Relaxed surfaces of Cs3SbSe4 (Pnma)

Miller indices refer to the conventional cell with roughly a = 10.1 Å, b = 11.7 Å, c = 10.1 Å. A slab's termination, or an adsorbate's site, needn't be the most stable one. Unless it was free, the lattice is the bulk crystal's, which may come from another functional.

A (011) slab (24 Cs, 8 Sb and 32 Se atoms), relaxed in r2SCAN+rVV10:
64
Lattice="10.0192 0 0 0 15.6249 0 0 0 31.2581" pbc="T T F"
Se 8.499 7.782 8.114
Se 6.53 15.594 8.114
Cs 1.39 5.956 9.181
Se 4.978 6.1 9.225
Cs 3.619 13.769 9.181
Se 0.031 13.912 9.225
Cs 0.282 1.909 9.557
Cs 4.728 9.722 9.557
Sb 7.274 6.731 9.961
Sb 7.755 14.543 9.961
Cs 5.609 2.717 10.31
Cs 9.42 10.529 10.31
Se 8.495 4.802 10.969
Se 6.534 12.615 10.969
Se 3.009 0.512 11.509
Se 2.001 8.324 11.509
Se 8.021 0.571 11.819
Se 7.008 8.384 11.819
Se 1.47 4.012 12.501
Se 3.54 11.824 12.501
Cs 4.513 6.13 12.943
Cs 0.497 13.943 12.943
Sb 2.747 2.092 13.404
Sb 2.262 9.904 13.404
Cs 9.588 6.871 13.806
Cs 5.441 14.684 13.806
Se 5.003 2.772 14.212
Se 0.007 10.584 14.212
Cs 8.543 2.858 14.391
Cs 6.486 10.671 14.391
Se 1.585 0.945 15.268
Se 3.425 8.757 15.268
Se 6.594 6.867 15.99
Se 8.435 14.68 15.99
Cs 3.533 4.954 16.867
Cs 1.476 12.767 16.867
Se 10.012 5.041 17.046
Se 5.016 12.853 17.046
Cs 4.578 0.941 17.452
Cs 0.432 8.754 17.452
Sb 7.757 5.721 17.854
Sb 7.272 13.533 17.854
Cs 9.522 1.682 18.315
Cs 5.507 9.495 18.315
Se 6.479 3.8 18.758
Se 8.549 11.613 18.758
Se 3.011 7.241 19.439
Se 1.998 15.054 19.439
Se 8.018 7.301 19.749
Se 7.01 15.113 19.749
Se 3.486 3.01 20.289
Se 1.524 10.823 20.289
Cs 0.599 5.095 20.948
Cs 4.41 12.908 20.948
Sb 2.264 1.082 21.297
Sb 2.745 8.894 21.297
Cs 5.291 5.903 21.701
Cs 9.738 13.716 21.701
Se 9.988 1.713 22.033
Se 5.041 9.525 22.033
Cs 6.4 1.856 22.077
Cs 8.629 9.669 22.077
Se 3.489 0.031 23.145
Se 1.52 7.843 23.145

A (011) slab (24 Cs, 8 Sb and 32 Se atoms), relaxed in r2SCAN+rVV10 with the first 28 atoms held:
64
Lattice="10.0192 0 0 0 15.6249 0 0 0 32.0468" pbc="T T F"
Cs 3.52 4.97 13.371
Cs 1.489 12.782 13.371
Se 9.981 5.054 13.467
Se 5.048 12.866 13.467
Cs 4.503 0.966 13.983
Cs 0.507 8.779 13.983
Sb 7.74 5.759 14.274
Sb 7.289 13.571 14.274
Cs 9.513 1.697 14.82
Cs 5.516 9.509 14.82
Se 6.526 3.803 15.154
Se 8.503 11.616 15.154
Se 3.051 7.206 15.931
Se 1.959 15.018 15.931
Se 8.06 7.367 16.116
Se 6.969 15.179 16.116
Se 3.493 2.957 16.892
Se 1.516 10.769 16.892
Cs 0.507 5.064 17.227
Cs 4.503 12.876 17.227
Sb 2.28 1.001 17.772
Sb 2.73 8.814 17.772
Cs 5.516 5.794 18.064
Cs 9.513 13.607 18.064
Se 0.039 1.706 18.58
Se 4.971 9.519 18.58
Cs 6.499 1.79 18.676
Cs 8.53 9.603 18.676
Se 3.018 0.699 7.967
Se 1.991 8.511 7.967
Cs 4.371 6.069 9.165
Cs 0.639 13.882 9.165
Se 1.452 4.14 9.614
Se 3.558 11.952 9.614
Sb 2.753 2.069 9.968
Sb 2.257 9.882 9.968
Cs 9.686 6.968 10.295
Cs 5.343 14.781 10.295
Se 5.008 2.778 10.83
Se 0.002 10.59 10.83
Cs 8.557 2.665 11.107
Cs 6.471 10.477 11.107
Se 1.609 0.715 11.744
Se 3.401 8.527 11.744
Se 6.54 6.88 12.397
Se 8.489 14.692 12.397
Se 1.53 7.693 19.649
Se 3.48 15.506 19.649
Se 8.41 6.045 20.302
Se 6.618 13.858 20.302
Cs 1.462 4.096 20.94
Cs 3.548 11.908 20.94
Se 5.012 3.983 21.216
Se 10.017 11.795 21.216
Cs 4.676 7.605 21.752
Cs 0.334 15.417 21.752
Sb 7.267 4.691 22.079
Sb 7.762 12.504 22.079
Se 8.567 2.621 22.432
Se 6.461 10.433 22.432
Cs 5.649 0.691 22.881
Cs 9.38 8.503 22.881
Se 7.001 6.061 24.08
Se 8.028 13.874 24.08

A (010) slab (12 Cs, 4 Sb and 16 Se atoms), relaxed in r2SCAN+rVV10:
32
Lattice="10.0192 0 0 0 10.2776 0 0 0 27.1965" pbc="T T F"
Cs 4.557 1.973 8.141
Cs 9.567 3.166 8.141
Se 3.399 5.471 8.457
Se 8.409 9.946 8.457
Sb 7.273 0.325 10.543
Se 1.988 2.329 10.546
Se 6.997 2.81 10.546
Sb 2.264 4.814 10.543
Cs 6.416 6.327 10.477
Cs 1.406 9.089 10.477
Se 9.995 5.806 10.598
Se 4.985 9.611 10.598
Se 3.46 5.476 12.612
Se 8.469 9.94 12.612
Cs 4.559 2.022 13.13
Cs 9.569 3.117 13.13
Cs 0.451 7.16 14.066
Cs 5.46 8.256 14.066
Se 1.55 0.337 14.585
Se 6.56 4.801 14.585
Se 5.034 0.667 16.598
Se 0.024 4.472 16.598
Cs 8.613 1.189 16.719
Cs 3.604 3.95 16.719
Sb 7.755 5.464 16.653
Se 3.022 7.467 16.651
Se 8.031 7.949 16.651
Sb 2.746 9.953 16.653
Se 1.61 0.332 18.739
Se 6.62 4.807 18.739
Cs 0.453 7.112 19.056
Cs 5.462 8.305 19.056

A (111) slab (24 Cs, 8 Sb and 32 Se atoms), relaxed in r2SCAN+rVV10 with the first 22 atoms held:
64
Lattice="14.3532 0 0 6.9939 13.7833 0 0 0 28.5249" pbc="T T F"
Se 17.104 13.452 12.216
Se 11.051 6.405 12.47
Se 7.783 8.7 12.648
Cs 9.585 3.194 13
Cs 18.756 10.112 12.958
Cs 1.701 2.003 13.124
Cs 5.273 6.037 13.074
Se 15.498 8.427 13.096
Se 6.609 12.89 13.138
Se 11.108 12.853 13.199
Cs 13.813 5.345 14.209
Cs 14.528 12.172 14.316
Se 2.88 4.665 15.326
Cs 5.293 1.731 15.401
Se 7.379 4.627 15.387
Se 12.843 9.091 15.429
Cs 11.762 0.54 15.525
Cs 8.715 11.48 15.451
Cs 9.585 7.406 15.567
Se 6.205 8.817 15.877
Se 17.29 11.112 16.055
Se 11.237 4.065 16.309
Cs 14.663 2.285 8.562
Se 9.912 8.364 9.145
Se 14.462 8.356 9.133
Se 19.72 13.144 9.181
Cs 4.472 4.41 9.33
Cs 12.251 5.667 9.281
Cs 16.727 11.049 9.369
Cs 8.743 1.645 9.532
Se 3.125 0.942 9.71
Se 13.568 12.612 10.002
Se 18.316 7.853 10.177
Cs 8.523 11.462 10.364
Se 7.815 5.121 10.542
Sb 15.962 7.408 10.852
Se 15.579 4.936 10.952
Sb 9.074 7.194 11.144
Sb 4.999 0.288 11.205
Sb 12.436 0.179 11.508
Se 12.798 2.638 11.525
Cs 12.302 9.672 11.744
Se 6.113 2.403 11.902
Se 0.88 1.331 16.623
Cs 16.039 7.846 16.781
Se 8.549 1.096 17
Sb 8.911 3.556 17.017
Sb 1.995 3.447 17.32
Sb 19.267 10.324 17.381
Se 12.762 12.582 17.573
Sb 12.379 10.11 17.673
Se 20.526 12.396 17.983
Cs 5.465 6.055 18.161
Se 10.025 9.665 18.348
Se 14.773 4.905 18.523
Se 3.869 2.792 18.815
Cs 12.604 2.089 18.993
Cs 11.614 6.469 19.156
Cs 16.09 11.851 19.244
Cs 9.516 13.108 19.194
Se 8.621 4.374 19.344
Se 13.879 9.161 19.392
Se 18.429 9.154 19.38
Cs 6.684 1.449 19.963

A (001) slab (12 Cs, 4 Sb and 16 Se atoms), relaxed in r2SCAN+rVV10:
32
Lattice="10.0192 0 0 0 11.769 0 0 0 26.9022" pbc="T T F"
Se 1.888 8.827 7.935
Cs 9.638 6.195 8.786
Cs 9.638 11.459 8.786
Cs 3.729 2.942 9.931
Se 0.147 2.942 10.148
Se 6.644 0.877 10.448
Se 6.644 5.008 10.448
Sb 2.181 8.827 10.381
Sb 7.851 2.942 11.11
Se 3.339 6.766 11.132
Se 3.339 10.888 11.132
Se 9.898 8.827 11.443
Cs 6.296 8.827 11.84
Cs 0.447 0.416 12.965
Cs 0.447 5.469 12.965
Se 3.007 2.942 13.32
Se 8.017 2.942 13.582
Cs 5.457 0.416 13.937
Cs 5.457 5.469 13.937
Cs 1.287 8.827 15.062
Se 4.889 8.827 15.459
Sb 2.841 2.942 15.792
Se 8.349 6.766 15.77
Se 8.349 10.888 15.77
Se 1.634 0.877 16.454
Se 1.634 5.008 16.454
Sb 7.191 8.827 16.521
Se 5.157 2.942 16.754
Cs 8.738 2.942 16.971
Cs 4.628 6.195 18.117
Cs 4.628 11.459 18.117
Se 6.898 8.827 18.967

A (012) slab (36 Cs, 12 Sb and 48 Se atoms), relaxed in r2SCAN+rVV10 with the first 54 atoms held:
96
Lattice="10.0192 0 0 0 25.684 0 0 0 32.84" pbc="T T F"
Se 0.039 21.261 12.466
Cs 4.503 11.155 12.57
Se 6.526 17.268 12.899
Se 3.493 19.201 12.876
Cs 3.52 15.157 13.193
Cs 5.516 25.314 13.206
Se 9.981 15.208 13.309
Se 1.516 4.727 13.589
Cs 9.513 11.6 13.587
Sb 2.73 2.597 13.839
Se 1.959 9.068 13.953
Se 6.969 9.166 14.177
Sb 7.74 15.637 14.292
Cs 4.503 6.635 14.543
Se 6.526 13.507 14.542
Se 4.971 3.026 14.821
Cs 8.53 3.077 14.938
Cs 0.507 18.604 14.924
Se 1.516 0.966 15.231
Se 8.503 24.718 15.254
Cs 1.489 22.607 15.547
Cs 9.513 7.08 15.561
Se 5.048 22.658 15.664
Se 3.493 12.177 15.944
Cs 5.516 19.049 15.942
Sb 2.28 10.047 16.193
Se 3.051 16.518 16.308
Se 8.06 16.616 16.532
Sb 7.289 23.087 16.647
Cs 0.507 14.084 16.898
Se 8.503 20.957 16.896
Se 0.039 10.476 17.176
Cs 4.503 0.37 17.279
Cs 6.499 10.527 17.293
Se 6.526 6.483 17.609
Se 3.493 8.416 17.586
Cs 3.52 4.372 17.902
Cs 5.516 14.529 17.916
Se 9.981 4.423 18.019
Cs 9.513 0.814 18.297
Se 1.516 19.626 18.298
Sb 2.73 17.496 18.548
Se 1.959 23.967 18.663
Se 6.969 24.065 18.887
Sb 7.74 4.852 19.001
Se 6.526 2.722 19.251
Cs 4.503 21.534 19.253
Se 4.971 17.925 19.531
Cs 0.507 7.819 19.634
Cs 8.53 17.976 19.647
Se 1.516 15.865 19.941
Se 8.503 13.932 19.964
Cs 9.513 21.978 20.27
Se 5.048 11.872 20.374
Se 6.492 2.043 8.108
Se 0.128 0.318 8.647
Cs 3.758 25.422 8.622
Cs 9.716 22.493 8.748
Se 1.906 19.724 9.18
Sb 7.841 0.603 9.56
Se 6.782 24.072 9.99
Cs 0.373 3.633 10.1
Se 8.569 9.769 10.537
Cs 9.474 17.774 10.868
Cs 5.593 4.171 10.964
Cs 1.383 7.597 10.954
Se 4.971 7.837 10.981
Se 3.457 22.906 11.207
Sb 2.26 20.748 11.393
Se 3.023 1.685 11.541
Se 8.062 1.717 11.789
Sb 7.261 8.194 11.893
Se 8.439 6.019 12.231
Cs 0.504 24.859 12.202
Cs 6.443 21.295 12.51
Cs 1.434 11.838 20.33
Se 3.429 1.43 20.609
Cs 5.514 8.274 20.638
Sb 2.252 24.939 20.947
Se 3.052 5.732 21.051
Se 8.033 5.765 21.299
Sb 7.27 12.385 21.447
Se 8.466 10.227 21.633
Cs 0.583 3.278 21.876
Se 9.981 25.297 21.859
Cs 6.392 25.536 21.886
Cs 4.465 15.36 21.972
Se 3.559 23.364 22.303
Cs 5.382 3.816 22.74
Se 1.773 9.061 22.85
Sb 2.831 6.846 23.281
Se 6.916 13.409 23.66
Cs 4.706 10.64 24.092
Se 5.138 7.132 24.193
Cs 8.768 7.711 24.218
Se 1.482 5.406 24.732

A (110) slab (24 Cs, 8 Sb and 32 Se atoms), relaxed in r2SCAN+rVV10 with the first 28 atoms held:
64
Lattice="10.2776 0 0 0 15.4562 0 0 0 31.9895" pbc="T T F"
Cs 9.325 7.77 13.314
Cs 3.125 10.941 13.393
Se 5.515 4.908 13.51
Se 2.447 7.465 13.672
Sb 4.892 7.257 13.916
Cs 2.014 3.938 14.01
Cs 8.263 2.556 14.165
Sb 5.386 14.694 14.259
Se 7.83 14.486 14.503
Se 4.763 1.587 14.665
Cs 7.153 11.01 14.782
Cs 0.952 14.181 14.861
Se 0.376 10.671 15.819
Se 9.453 5.463 16.024
Se 4.314 13.241 15.965
Se 5.515 8.033 16.17
Cs 6.091 4.522 17.129
Cs 2.014 7.694 17.208
Se 9.901 1.661 17.325
Se 2.692 4.218 17.486
Sb 0.247 4.01 17.731
Cs 3.125 0.691 17.825
Cs 7.153 14.765 17.979
Sb 10.03 11.446 18.073
Se 7.586 11.238 18.318
Se 0.376 13.796 18.479
Cs 8.263 7.762 18.596
Cs 4.187 10.934 18.675
Se 9.456 12.351 8.368
Se 1.734 2.878 8.709
Cs 1.988 14.363 9.322
Cs 6.345 10.894 9.593
Se 7.944 2.233 9.669
Se 9.348 8.534 9.659
Se 2.63 10.637 9.711
Cs 2.25 6.943 9.965
Sb 0.154 10.743 9.977
Cs 7.077 5.783 10.09
Sb 10.253 2.745 10.421
Cs 8.246 14.421 11.004
Cs 4.405 2.062 11.123
Se 10.049 4.912 11.61
Se 4.712 13.924 11.976
Se 0.776 1.04 12.084
Se 5.968 8.644 12.158
Se 9.941 11.462 12.321
Se 4.802 7.242 19.668
Se 0.83 10.06 19.831
Se 5.915 2.208 19.906
Se 9.851 4.779 20.014
Se 4.91 13.792 20.379
Cs 9.543 1.186 20.867
Cs 3.107 4.282 20.985
Sb 5.114 0.502 21.568
Cs 1.938 12.921 21.9
Sb 5.293 7.96 22.012
Cs 7.389 11.761 22.025
Se 2.805 1.014 22.321
Se 7.768 8.066 22.279
Se 4.209 10.169 22.33
Cs 1.206 7.81 22.397
Cs 7.127 4.34 22.668
Se 6.872 0.369 23.281
Se 4.317 6.353 23.622

A (210) slab (36 Cs, 12 Sb and 48 Se atoms), relaxed in r2SCAN+rVV10:
96
Lattice="10.2776 0 0 0 25.5817 0 0 0 31.3302" pbc="T T F"
Se 1.209 10.414 8.212
Se 3.93 23.205 8.212
Cs 8.371 1.35 8.737
Cs 7.045 14.141 8.737
Se 9.355 4.765 9.694
Se 6.062 17.556 9.694
Se 7.635 10.798 9.827
Se 7.781 23.589 9.827
Sb 10.081 11.289 10.009
Sb 5.335 24.08 10.009
Cs 1.794 7.311 10.06
Cs 3.345 20.102 10.06
Se 5.13 0.958 10.269
Se 0.009 13.749 10.269
Cs 4.066 10.998 10.737
Cs 1.073 23.789 10.737
Se 2.677 4.057 11.424
Se 2.462 16.848 11.424
Cs 8.188 7.764 11.482
Cs 7.228 20.554 11.482
Cs 6.287 4.083 11.64
Cs 9.129 16.874 11.64
Sb 0.229 3.881 11.718
Sb 4.91 16.672 11.718
Se 9.874 1.511 12.114
Se 0.682 10.212 12.121
Se 5.542 14.302 12.114
Se 4.457 23.003 12.121
Se 4.607 7.654 12.56
Se 0.532 20.445 12.56
Cs 3.114 0.793 13.175
Cs 2.025 13.583 13.175
Cs 8.214 12.239 13.403
Cs 7.202 25.03 13.403
Se 9.754 5.228 13.679
Se 5.663 18.019 13.679
Se 4.672 11.396 14.39
Se 0.467 24.187 14.39
Sb 5.329 9.018 14.514
Sb 10.088 21.808 14.514
Se 5.974 2.777 14.765
Se 7.781 8.882 14.786
Se 9.442 15.568 14.765
Se 7.635 21.673 14.786
Cs 2.969 5.134 14.859
Cs 2.169 17.925 14.859
Cs 0.892 8.755 15.455
Cs 4.246 21.546 15.455
Cs 9.385 2.074 15.875
Cs 6.031 14.865 15.875
Se 2.496 1.947 16.544
Cs 7.308 5.694 16.471
Se 2.643 14.738 16.544
Cs 8.108 18.485 16.471
Se 4.303 8.052 16.565
Se 0.836 20.843 16.565
Sb 4.949 1.811 16.816
Sb 0.19 14.602 16.816
Se 9.811 12.224 16.94
Se 5.605 25.015 16.94
Se 0.524 5.601 17.651
Se 4.615 18.391 17.651
Cs 3.075 11.381 17.927
Cs 2.064 24.171 17.927
Cs 7.164 10.036 18.155
Cs 8.253 22.827 18.155
Se 5.671 3.174 18.77
Se 9.746 15.965 18.77
Se 9.596 0.616 19.209
Se 0.403 9.318 19.216
Se 5.82 13.407 19.209
Se 4.736 22.109 19.216
Sb 10.049 6.948 19.612
Sb 5.368 19.738 19.612
Cs 3.99 6.746 19.69
Cs 1.148 19.537 19.69
Cs 2.089 3.065 19.849
Cs 3.049 15.856 19.849
Se 7.601 6.772 19.906
Se 7.816 19.563 19.906
Cs 9.205 12.622 20.593
Cs 6.211 25.413 20.593
Se 5.148 9.871 21.061
Se 10.268 22.662 21.061
Cs 8.483 3.518 21.27
Sb 4.943 12.33 21.321
Cs 6.933 16.309 21.27
Sb 0.196 25.121 21.321
Se 2.643 0.031 21.504
Se 2.496 12.822 21.504
Se 0.923 6.064 21.636
Se 4.216 18.855 21.636
Cs 1.906 9.479 22.593
Cs 3.232 22.269 22.593
Se 9.069 0.414 23.118
Se 6.347 13.205 23.118

A (021) slab (36 Cs, 12 Sb and 48 Se atoms), relaxed in r2SCAN+rVV10 with the first 66 atoms held:
96
Lattice="10.0192 0 0 0 23.6859 0 0 0 35.6354" pbc="T T F"
Sb 2.73 1.247 12.588
Sb 7.289 13.519 12.834
Se 4.971 2.178 13.121
Cs 8.53 2.288 13.184
Se 6.526 6.615 13.297
Cs 0.507 21.211 13.299
Se 3.493 19.11 13.671
Se 1.959 15.429 13.927
Cs 5.516 22.175 13.85
Se 6.969 15.641 14.048
Cs 0.507 8.895 14.125
Se 8.503 11.959 14.305
Se 1.516 0.769 14.679
Cs 5.516 9.858 14.677
Cs 3.52 5.095 14.791
Se 9.981 5.206 14.855
Sb 2.28 17.55 15.141
Sb 7.74 6.136 15.387
Se 0.039 18.48 15.674
Cs 6.499 18.591 15.738
Cs 4.503 13.828 15.852
Se 8.503 22.917 15.85
Se 1.516 11.727 16.224
Cs 9.513 14.791 16.404
Se 3.051 8.045 16.48
Se 8.06 8.257 16.602
Cs 4.503 1.511 16.678
Se 6.526 4.575 16.858
Cs 9.513 2.475 17.23
Se 3.493 17.071 17.232
Cs 1.489 21.398 17.345
Se 5.048 21.508 17.408
Sb 2.73 10.166 17.695
Sb 7.289 22.439 17.941
Se 4.971 11.097 18.227
Cs 8.53 11.207 18.291
Cs 0.507 6.444 18.405
Se 6.526 15.534 18.403
Se 3.493 4.344 18.777
Se 1.959 0.662 19.034
Cs 5.516 7.408 18.957
Se 6.969 0.874 19.155
Cs 0.507 17.814 19.232
Se 8.503 20.878 19.412
Se 1.516 9.688 19.785
Cs 5.516 18.778 19.784
Cs 3.52 14.014 19.898
Se 9.981 14.125 19.961
Sb 2.28 2.783 20.248
Sb 7.74 15.055 20.494
Se 0.039 3.713 20.781
Cs 6.499 3.824 20.844
Se 8.503 8.15 20.957
Cs 4.503 22.747 20.959
Se 1.516 20.646 21.331
Cs 9.513 0.024 21.51
Se 3.051 16.964 21.587
Se 8.06 17.176 21.708
Cs 4.503 10.43 21.785
Se 6.526 13.495 21.965
Se 3.493 2.304 22.339
Cs 9.513 11.394 22.337
Cs 1.489 6.631 22.451
Se 5.048 6.741 22.515
Sb 2.73 19.086 22.802
Sb 7.289 7.672 23.047
Se 6.414 21.512 8.16
Cs 0.508 23.65 8.982
Se 9.995 20.078 9.65
Cs 5.464 1.107 9.651
Cs 3.6 19.889 9.737
Sb 7.727 20.962 10.168
Se 8.503 13.985 10.746
Se 1.543 2.783 11.079
Se 3.067 22.803 11.31
Se 8.063 23.102 11.413
Cs 4.657 16.196 11.538
Se 6.542 19.414 11.728
Cs 9.444 17.257 11.984
Cs 1.393 12.533 12.273
Se 4.997 12.654 12.342
Se 5.022 19.951 23.293
Cs 8.626 20.072 23.362
Cs 0.575 15.348 23.652
Se 3.477 13.191 23.908
Cs 5.362 16.409 24.098
Se 1.956 9.503 24.222
Se 6.953 9.802 24.325
Se 8.477 6.136 24.557
Se 1.516 18.62 24.89
Sb 2.293 11.643 25.468
Cs 6.419 12.716 25.899
Cs 4.555 7.812 25.985
Se 0.024 12.527 25.985
Cs 9.511 8.955 26.654
Se 3.605 11.093 27.475

A (120) slab (36 Cs, 12 Sb and 48 Se atoms), relaxed in r2SCAN+rVV10 with the first 54 atoms held:
96
Lattice="10.2776 0 0 0 23.239 0 0 0 33.6053" pbc="T T F"
Se 2.692 12.76 12.721
Se 5.515 16.796 12.73
Sb 0.247 12.483 12.883
Sb 5.386 0.476 13.111
Se 7.83 0.199 13.274
Se 0.376 19.402 13.264
Cs 0.952 23.033 13.511
Cs 2.014 16.135 13.598
Cs 8.263 3.642 14.112
Se 4.314 21.782 14.246
Se 4.763 2.561 14.266
Se 5.515 6.078 14.265
Se 5.963 10.096 14.285
Cs 2.014 4.998 14.42
Cs 8.263 15.744 14.933
Cs 9.325 8.845 15.02
Se 2.447 8.44 15.258
Se 9.901 12.476 15.267
Sb 4.892 8.164 15.42
Sb 10.03 19.395 15.648
Se 4.763 15.083 15.801
Se 7.586 19.118 15.811
Cs 4.187 18.713 16.048
Cs 3.125 11.815 16.135
Cs 7.153 22.561 16.649
Se 9.901 1.758 16.803
Se 9.453 5.776 16.822
Se 0.825 17.462 16.783
Se 0.376 21.481 16.803
Cs 3.125 0.678 16.957
Cs 7.153 11.424 17.47
Cs 6.091 4.526 17.557
Se 2.692 4.121 17.795
Se 5.515 8.156 17.804
Sb 0.247 3.844 17.957
Sb 5.386 15.075 18.185
Se 0.376 10.763 18.338
Se 7.83 14.799 18.348
Cs 0.952 14.394 18.586
Cs 2.014 7.495 18.672
Cs 8.263 18.241 19.186
Se 4.314 13.143 19.32
Se 4.763 17.161 19.34
Se 5.515 20.677 19.34
Se 5.963 1.457 19.359
Cs 2.014 19.597 19.494
Cs 8.263 7.104 20.007
Cs 9.325 0.206 20.094
Se 9.901 3.837 20.341
Se 2.447 23.04 20.332
Sb 4.892 22.763 20.494
Sb 10.03 10.756 20.722
Se 4.763 6.443 20.875
Se 7.586 10.479 20.885
Se 1.612 6.016 9.199
Se 5.594 14.718 9.243
Se 5.891 18.793 9.23
Cs 8.731 16.675 9.313
Cs 2.098 13.634 9.361
Cs 8.219 1.306 9.821
Se 7.862 4.79 9.76
Se 2.351 17.056 10.11
Sb 4.83 16.818 10.308
Se 4.738 0.425 10.725
Sb 10.168 5.067 10.663
Cs 4.163 3.974 10.854
Cs 3.174 20.392 11
Cs 7.012 8.003 11.383
Se 0.695 2.871 11.581
Cs 2.424 8.805 11.695
Se 9.649 10.527 11.675
Se 9.571 14.5 11.769
Cs 7.163 19.994 12.396
Cs 6.273 13.162 12.482
Se 9.906 6.613 12.585
Se 0.372 16.626 21.02
Cs 4.005 10.077 21.123
Cs 3.114 3.245 21.209
Se 0.706 8.739 21.836
Se 0.629 12.711 21.931
Cs 7.854 14.434 21.91
Se 9.583 20.368 22.024
Cs 3.265 15.236 22.223
Cs 7.104 2.847 22.605
Cs 6.115 19.265 22.751
Sb 0.11 18.172 22.942
Se 5.539 22.814 22.88
Sb 5.448 6.421 23.297
Se 7.927 6.183 23.495
Se 2.416 18.449 23.846
Cs 2.059 21.933 23.785
Cs 8.18 9.605 24.244
Cs 1.546 6.564 24.292
Se 4.386 4.446 24.375
Se 4.684 8.521 24.362
Se 8.665 17.222 24.406

A (100) slab (24 Cs, 8 Sb and 32 Se atoms), relaxed in r2SCAN+rVV10:
64
Lattice="10.2776 0 0 0 11.769 0 0 0 36.3413" pbc="T T F"
Se 9.104 2.942 7.9
Cs 8.312 6.348 8.404
Cs 8.312 11.306 8.404
Se 4.831 6.74 9.494
Se 4.831 10.914 9.494
Se 2.53 2.942 9.623
Cs 5.968 2.942 9.718
Sb 0.111 2.942 10.04
Sb 5.494 8.827 10.633
Se 7.981 8.827 10.932
Se 9.759 0.918 11.363
Se 9.759 4.966 11.363
Cs 1.049 8.827 11.65
Cs 3.031 0.563 12.382
Cs 3.031 5.322 12.382
Se 4.445 8.827 12.909
Se 5.928 2.942 13.13
Cs 7.179 6.381 13.516
Cs 7.179 11.272 13.516
Cs 9.312 2.942 14.519
Se 0.453 6.77 14.647
Se 0.453 10.883 14.647
Se 2.426 2.942 15.056
Sb 4.878 2.942 15.394
Sb 10.061 8.827 15.858
Se 7.598 8.827 16.121
Se 5.539 0.886 16.601
Se 5.539 4.998 16.601
Cs 4.165 8.827 16.588
Cs 2.031 0.494 17.679
Cs 2.031 5.39 17.679
Se 0.81 8.827 18.135
Se 9.468 2.942 18.207
Cs 8.247 6.379 18.662
Cs 8.247 11.275 18.662
Se 4.739 6.771 19.74
Se 4.739 10.883 19.74
Cs 6.112 2.942 19.753
Se 2.679 2.942 20.221
Sb 0.217 2.942 20.484
Sb 5.4 8.827 20.947
Se 7.851 8.827 21.286
Se 9.824 0.886 21.695
Se 9.824 4.999 21.695
Cs 0.966 8.827 21.822
Cs 3.098 0.497 22.826
Cs 3.098 5.388 22.826
Se 4.35 8.827 23.211
Se 5.833 2.942 23.432
Cs 7.246 6.447 23.96
Cs 7.246 11.206 23.96
Cs 9.229 2.942 24.692
Se 0.518 6.803 24.978
Se 0.518 10.851 24.978
Se 2.297 2.942 25.409
Sb 4.783 2.942 25.708
Sb 10.167 8.827 26.301
Cs 4.31 8.827 26.623
Se 7.747 8.827 26.719
Se 5.447 0.855 26.848
Se 5.447 5.029 26.848
Cs 1.966 0.463 27.937
Cs 1.966 5.421 27.937
Se 1.173 8.827 28.441

A (102) slab (36 Cs, 12 Sb and 48 Se atoms), relaxed in r2SCAN+rVV10 with the first 62 atoms held:
96
Lattice="11.769 0 0 0 22.5204 0 0 0 33.1512" pbc="T T F"
Cs 6.361 19.433 12.728
Cs 11.293 19.433 12.728
Se 2.942 2.003 12.755
Sb 2.942 4.486 12.824
Cs 8.827 5.912 12.762
Se 2.942 9.663 13.006
Se 6.775 14.783 13.03
Se 10.879 14.783 13.03
Sb 8.827 16.147 13.029
Se 8.827 21.894 13.504
Se 2.942 18.474 13.573
Se 0.89 5.282 13.932
Se 4.994 5.282 13.932
Cs 6.361 1.877 14.027
Cs 11.293 1.877 14.027
Se 6.775 8.323 14.647
Se 10.879 8.323 14.647
Cs 0.476 11.729 14.552
Cs 5.408 11.729 14.552
Se 8.827 17.652 15.006
Se 2.942 14.232 15.075
Sb 2.942 19.978 15.55
Se 0.89 21.343 15.549
Se 4.994 21.343 15.549
Se 8.827 3.943 15.573
Cs 2.942 7.693 15.816
Sb 8.827 9.119 15.755
Se 8.827 11.602 15.824
Cs 0.476 16.693 15.85
Cs 5.408 16.693 15.85
Cs 2.942 1.76 16.408
Cs 8.827 20.761 16.743
Cs 6.361 5.827 17.301
Cs 11.293 5.827 17.301
Se 2.942 10.918 17.327
Cs 8.827 14.827 17.335
Sb 2.942 13.401 17.396
Se 6.775 1.177 17.602
Se 10.879 1.177 17.602
Sb 8.827 2.542 17.601
Se 2.942 18.578 17.578
Se 2.942 4.868 18.146
Se 8.827 8.289 18.077
Se 0.89 14.197 18.505
Se 4.994 14.197 18.505
Cs 6.361 10.792 18.599
Cs 11.293 10.792 18.599
Cs 0.476 20.644 19.125
Cs 5.408 20.644 19.125
Se 6.775 17.238 19.219
Se 10.879 17.238 19.219
Se 2.942 0.626 19.647
Se 8.827 4.047 19.578
Sb 2.942 6.373 20.122
Se 0.89 7.738 20.121
Se 4.994 7.738 20.121
Se 8.827 12.858 20.145
Sb 8.827 18.034 20.328
Cs 0.476 3.088 20.423
Cs 5.408 3.088 20.423
Cs 2.942 16.608 20.389
Se 8.827 20.517 20.397
Cs 8.827 19.549 8.351
Se 2.942 9.409 8.999
Se 6.776 21.914 10.007
Se 10.878 21.914 10.007
Cs 0.491 2.661 10.078
Cs 5.393 2.661 10.078
Se 2.942 5.288 10.449
Sb 2.942 11.014 10.868
Se 8.827 17.516 10.949
Se 0.858 12.354 10.982
Se 5.026 12.354 10.982
Sb 8.827 0.176 11.155
Se 8.827 2.692 11.188
Cs 0.567 7.949 11.2
Cs 5.317 7.949 11.2
Cs 2.942 15.177 11.736
Cs 8.827 12.11 11.932
Cs 2.942 10.411 21.219
Cs 8.827 7.343 21.415
Cs 6.452 14.572 21.952
Cs 11.202 14.572 21.952
Se 2.942 19.828 21.964
Sb 2.942 22.345 21.997
Se 2.942 5.005 22.202
Se 6.743 10.167 22.169
Se 10.911 10.167 22.169
Sb 8.827 11.507 22.283
Se 8.827 17.232 22.702
Se 0.891 0.606 23.144
Se 4.993 0.606 23.144
Cs 6.376 19.859 23.073
Cs 11.278 19.859 23.073
Se 8.827 13.112 24.152
Cs 2.942 2.972 24.8
